Relaxed structures: Pnma LaRhO3(100) on F-43m ZnS(110)

1 cell of LaRhO3(100) on 2 of ZnS(110), with [001] along [001]; the film is strained by −2.6% and −3.6% in the plane and +4.3% along its normal. The learned potential PET-MAD placed the film on the substrate, for up to three pairs of terminations. DFT then relaxed up to 6 Å on each side of the interface, with the rest of the substrate held and the rest of the film rigid, and the same atoms of each slab alone.

The interface (16 La, 48 O, 16 Rh, 20 S and 20 Zn atoms), relaxed in r2SCAN+rVV10:
120
Lattice="0 5.3705 0 -7.595 0 0 0 0 56" pbc="T T F"
S -3.799 4.121 7.316
S -0.002 4.121 7.316
Zn -5.699 3.067 7.882
Zn -1.902 3.067 7.882
Zn -7.593 5.366 9.257
Zn -3.796 5.366 9.257
S -5.695 1.343 9.358
S -1.898 1.343 9.358
S -7.594 4.047 11.215
S -3.796 4.047 11.215
Zn -5.695 2.696 11.264
Zn -1.898 2.696 11.264
Zn -3.798 0 13.135
Zn 0 0 13.135
S -5.696 1.343 13.135
S -1.899 1.343 13.135
Zn -5.696 2.685 15.034
Zn -1.899 2.685 15.034
S -3.798 4.028 15.034
S 0 4.028 15.034
Zn -3.798 0 16.933
Zn 0 0 16.933
S -5.696 1.343 16.933
S -1.899 1.343 16.933
Zn -5.696 2.685 18.831
Zn -1.899 2.685 18.831
S -3.798 4.028 18.831
S 0 4.028 18.831
Zn -3.79 0.071 20.679
S -5.713 1.355 20.749
S -1.867 1.355 20.748
Zn -7.588 5.356 20.733
S -3.784 4.03 22.49
Zn -5.645 2.739 22.64
Zn -1.923 2.738 22.64
S -7.582 4.013 22.664
Zn -7.577 0.27 24.281
S -5.57 1.377 24.526
S -1.988 1.378 24.528
Zn -3.775 4.948 24.579
O -5.294 4.182 25.699
O -2.255 4.182 25.699
O -7.572 0.023 26.332
La -7.572 3.05 26.261
Rh -5.616 0.465 26.78
Rh -1.934 0.465 26.781
O -3.775 0.871 27.324
La -3.775 3.208 27.265
O -6.111 2.203 27.925
O -1.438 2.203 27.926
O -5.463 4.846 28.597
O -2.083 4.846 28.597
La -7.57 0.655 29.276
O -3.773 2.658 29.611
Rh -5.711 3.177 29.744
Rh -1.835 3.177 29.744
O -7.57 3.777 29.953
La -3.773 0.386 30.096
O -6.053 1.488 30.928
O -1.496 1.486 30.927
O -5.309 4.18 31.494
O -2.225 4.177 31.502
La -7.577 3.038 32.28
O -3.774 1.042 32.47
Rh -5.675 0.477 32.697
Rh -1.876 0.476 32.698
O -7.573 5.28 32.93
La -3.774 3.285 33.113
O -6.034 2.149 33.897
O -1.519 2.146 33.9
O -5.323 4.832 34.482
O -2.24 4.83 34.48
La -7.569 0.603 35.265
O -3.775 2.598 35.449
Rh -5.673 3.165 35.681
Rh -1.876 3.163 35.68
O -7.571 3.729 35.912
La -3.776 0.356 36.096
O -6.028 1.493 36.879
O -1.516 1.49 36.883
O -5.309 4.18 37.459
O -2.225 4.177 37.467
La -7.577 3.038 38.245
O -3.774 1.042 38.435
Rh -5.675 0.477 38.662
Rh -1.876 0.476 38.663
O -7.573 5.28 38.895
La -3.774 3.285 39.078
O -6.034 2.149 39.861
O -1.519 2.146 39.865
O -5.323 4.832 40.447
O -2.24 4.83 40.445
La -7.569 0.603 41.23
O -3.775 2.598 41.414
Rh -5.673 3.165 41.646
Rh -1.876 3.163 41.645
O -7.571 3.729 41.877
La -3.776 0.356 42.061
O -6.028 1.493 42.844
O -1.516 1.49 42.848
O -5.324 4.187 43.422
O -2.221 4.183 43.426
La -7.572 3.081 44.183
O -3.774 1.045 44.38
Rh -5.676 0.483 44.668
Rh -1.873 0.481 44.668
O -7.571 5.295 44.995
La -3.776 3.329 45.054
O -5.992 2.188 45.72
O -1.561 2.187 45.721
O -5.318 4.834 46.441
O -2.233 4.83 46.438
La -7.573 0.552 47.372
O -3.777 2.584 47.371
Rh -5.752 3.019 47.545
Rh -1.797 3.014 47.542
O -7.573 3.568 47.901
La -3.778 0.397 48.088
O -5.809 1.415 48.665
O -1.745 1.409 48.662

The strained slab of Pnma LaRhO3(100) alone (16 La, 48 O and 16 Rh atoms), relaxed in r2SCAN+rVV10:
80
Lattice="0 5.3705 0 -7.595 0 0 0 0 36" pbc="T T F"
O -5.545 4.033 6.522
O -1.984 4.034 6.522
La -7.561 2.949 7.052
O -3.764 0.839 7.301
Rh -5.614 0.254 7.646
Rh -1.916 0.253 7.648
La -3.765 3.148 7.827
O -7.562 5.061 7.915
O -6.04 2.119 8.758
O -1.488 2.119 8.759
O -5.314 4.86 9.442
O -2.21 4.861 9.444
La -7.56 0.624 10.145
O -3.763 2.609 10.208
Rh -5.668 3.167 10.511
Rh -1.859 3.167 10.51
O -7.561 3.732 10.792
La -3.763 0.399 10.996
O -6.012 1.514 11.754
O -1.518 1.512 11.753
O -5.299 4.188 12.321
O -2.216 4.185 12.329
La -7.568 3.046 13.107
O -3.765 1.05 13.297
Rh -5.666 0.485 13.524
Rh -1.867 0.484 13.525
O -7.564 5.288 13.757
La -3.765 3.293 13.94
O -6.025 2.157 14.723
O -1.51 2.154 14.727
O -5.314 4.841 15.308
O -2.231 4.838 15.306
La -7.559 0.611 16.092
O -3.766 2.606 16.276
Rh -5.664 3.173 16.508
Rh -1.867 3.171 16.506
O -7.562 3.738 16.738
La -3.767 0.365 16.923
O -6.018 1.501 17.706
O -1.507 1.498 17.71
O -5.299 4.188 18.286
O -2.216 4.185 18.294
La -7.568 3.046 19.072
O -3.765 1.05 19.262
Rh -5.666 0.485 19.488
Rh -1.867 0.484 19.49
O -7.564 5.288 19.722
La -3.765 3.293 19.905
O -6.025 2.157 20.688
O -1.51 2.154 20.692
O -5.314 4.841 21.273
O -2.231 4.838 21.271
La -7.559 0.611 22.057
O -3.766 2.606 22.241
Rh -5.664 3.173 22.473
Rh -1.867 3.171 22.471
O -7.562 3.738 22.703
La -3.767 0.365 22.888
O -6.018 1.501 23.671
O -1.507 1.498 23.675
O -5.315 4.195 24.249
O -2.212 4.191 24.253
La -7.563 3.09 25.01
O -3.765 1.054 25.207
Rh -5.666 0.491 25.495
Rh -1.864 0.489 25.495
O -7.562 5.303 25.821
La -3.767 3.337 25.881
O -5.983 2.197 26.547
O -1.552 2.195 26.547
O -5.309 4.842 27.268
O -2.224 4.838 27.264
La -7.564 0.56 28.199
O -3.768 2.593 28.198
Rh -5.742 3.028 28.372
Rh -1.788 3.022 28.369
O -7.564 3.576 28.728
La -3.768 0.405 28.915
O -5.799 1.423 29.491
O -1.736 1.418 29.488

The interface (16 La, 48 O, 16 Rh, 20 S and 20 Zn atoms), relaxed in r2SCAN+rVV10:
120
Lattice="0 5.3705 0 -7.595 0 0 0 0 56" pbc="T T F"
S -3.799 4.121 7.294
S -0.002 4.121 7.294
Zn -5.699 3.067 7.859
Zn -1.902 3.067 7.859
Zn -7.593 5.366 9.234
Zn -3.796 5.366 9.234
S -5.695 1.343 9.335
S -1.898 1.343 9.335
Zn -5.695 2.696 11.242
Zn -1.898 2.696 11.242
S -7.594 4.047 11.193
S -3.796 4.047 11.193
Zn -3.798 0 13.112
Zn 0 0 13.112
S -5.696 1.343 13.112
S -1.899 1.343 13.112
Zn -5.696 2.685 15.011
Zn -1.899 2.685 15.011
S -3.798 4.028 15.011
S 0 4.028 15.011
Zn -3.798 0 16.91
Zn 0 0 16.91
S -5.696 1.343 16.91
S -1.899 1.343 16.91
Zn -5.696 2.685 18.809
Zn -1.899 2.685 18.809
S -3.798 4.028 18.809
S 0 4.028 18.809
Zn -3.656 0.07 20.645
Zn -0.16 0.074 20.625
S -5.697 1.265 20.677
S -1.909 1.508 20.822
Zn -5.675 2.913 22.237
S -0.058 3.995 22.483
S -3.773 4.105 22.581
Zn -1.995 2.822 23.513
Zn -6.992 0.316 23.89
Zn -4.13 0.199 24.333
S -1.65 0.586 24.486
S -5.587 2.076 24.531
O -5.921 4.848 25.376
O -2.288 3.017 25.544
O -3.869 0.547 26.341
La -0.234 3.881 26.447
Rh -2.024 1.286 26.622
Rh -5.793 1.03 26.653
O -0.092 1.669 26.977
La -4.011 3.679 27.092
O -1.734 4.909 27.883
O -6.248 4.867 28.02
O -5.483 2.213 28.424
O -2.443 2.218 28.502
La -0.177 1.043 29.299
O -3.962 4.418 29.398
Rh -5.848 3.843 29.702
Rh -2.073 3.859 29.689
O -0.164 3.282 29.9
La -3.972 1.288 30.096
O -6.219 0.141 30.897
O -1.71 0.151 30.897
O -5.493 2.823 31.464
O -2.41 2.826 31.473
La -0.167 3.965 32.25
O -3.958 0.59 32.441
Rh -5.86 1.156 32.667
Rh -2.061 1.157 32.668
O -0.162 1.723 32.9
La -3.958 3.718 33.083
O -6.219 4.854 33.867
O -1.704 4.857 33.87
O -2.424 2.173 34.45
O -5.507 2.17 34.452
La -0.158 1.03 35.235
O -3.96 4.405 35.419
Rh -2.06 3.84 35.65
Rh -5.857 3.838 35.651
O -0.161 3.273 35.882
La -3.961 1.276 36.066
O -6.212 0.14 36.849
O -1.7 0.143 36.853
O -5.493 2.823 37.429
O -2.41 2.826 37.437
La -0.167 3.965 38.215
O -3.958 0.59 38.405
Rh -5.86 1.156 38.632
Rh -2.061 1.157 38.633
O -0.162 1.723 38.865
La -3.958 3.718 39.048
O -6.219 4.854 39.832
O -1.704 4.857 39.835
O -5.507 2.17 40.417
O -2.424 2.173 40.415
La -0.158 1.03 41.2
O -3.96 4.405 41.384
Rh -5.857 3.838 41.616
Rh -2.06 3.84 41.615
O -0.161 3.273 41.847
La -3.961 1.276 42.031
O -6.212 0.14 42.814
O -1.7 0.143 42.818
O -5.503 2.825 43.398
O -2.394 2.83 43.405
La -0.147 3.954 44.186
O -3.962 0.598 44.334
Rh -5.878 1.145 44.595
Rh -2.047 1.167 44.643
O -0.153 1.727 45.006
La -3.937 3.73 44.995
O -1.788 4.816 45.701
O -6.296 4.904 45.849
O -5.268 2.127 46.207
O -2.361 2.137 46.445
La -0.167 1.009 47.409
Rh -6.023 3.487 47.43
Rh -2.065 3.942 47.508
O -4.084 4.204 47.468
O -0.235 3.564 47.943
La -3.937 1.134 48.002
O -1.917 0.177 48.666
O -5.976 1.913 48.704

The strained slab of Pnma LaRhO3(100) alone (16 La, 48 O and 16 Rh atoms), relaxed in r2SCAN+rVV10:
80
Lattice="0 5.3705 0 -7.595 0 0 0 0 38.4" pbc="T T F"
O -5.781 4.644 7.635
O -2.251 2.895 7.699
La -0.22 3.862 8.342
O -3.914 0.921 8.385
Rh -2.093 1.286 8.849
Rh -5.714 0.835 8.914
O -0.064 1.592 8.909
La -4.006 3.732 8.962
O -1.768 4.854 9.915
O -6.444 4.817 10.136
O -5.441 2.221 10.505
O -2.353 2.15 10.626
La -0.181 1.063 11.358
O -3.969 4.415 11.356
Rh -2.071 3.864 11.707
Rh -5.843 3.839 11.752
O -0.162 3.29 11.998
La -3.979 1.275 12.161
O -1.722 0.144 12.945
O -6.216 0.15 12.948
O -5.498 2.828 13.52
O -2.415 2.831 13.528
La -0.172 3.969 14.306
O -3.964 0.595 14.496
Rh -5.865 1.161 14.723
Rh -2.066 1.161 14.724
O -0.167 1.728 14.956
La -3.963 3.723 15.139
O -6.224 4.859 15.923
O -1.709 4.862 15.926
O -5.512 2.175 16.508
O -2.429 2.178 16.506
La -0.163 1.034 17.291
O -3.965 4.41 17.475
Rh -5.862 3.843 17.707
Rh -2.065 3.845 17.706
O -0.166 3.278 17.938
La -3.966 1.281 18.122
O -6.217 0.144 18.905
O -1.706 0.147 18.909
O -5.498 2.828 19.485
O -2.415 2.831 19.493
La -0.172 3.969 20.271
O -3.964 0.595 20.461
Rh -5.865 1.161 20.688
Rh -2.066 1.161 20.689
O -0.167 1.728 20.921
La -3.963 3.723 21.104
O -6.224 4.859 21.887
O -1.709 4.862 21.891
O -5.512 2.175 22.473
O -2.429 2.178 22.471
La -0.163 1.034 23.256
O -3.965 4.41 23.44
Rh -5.862 3.843 23.672
Rh -2.065 3.845 23.671
O -0.166 3.278 23.903
La -3.966 1.281 24.087
O -6.217 0.144 24.87
O -1.706 0.147 24.874
O -5.508 2.829 25.454
O -2.399 2.835 25.461
La -0.152 3.958 26.242
O -3.968 0.603 26.39
Rh -5.883 1.15 26.651
Rh -2.052 1.171 26.699
O -0.158 1.732 27.062
La -3.942 3.735 27.051
O -1.793 4.821 27.757
O -6.301 4.909 27.905
O -5.273 2.132 28.263
O -2.366 2.142 28.501
La -0.172 1.014 29.465
Rh -6.028 3.492 29.486
O -4.089 4.208 29.524
Rh -2.07 3.946 29.564
O -0.24 3.569 29.999
La -3.942 1.139 30.058
O -1.922 0.181 30.721
O -5.981 1.918 30.76
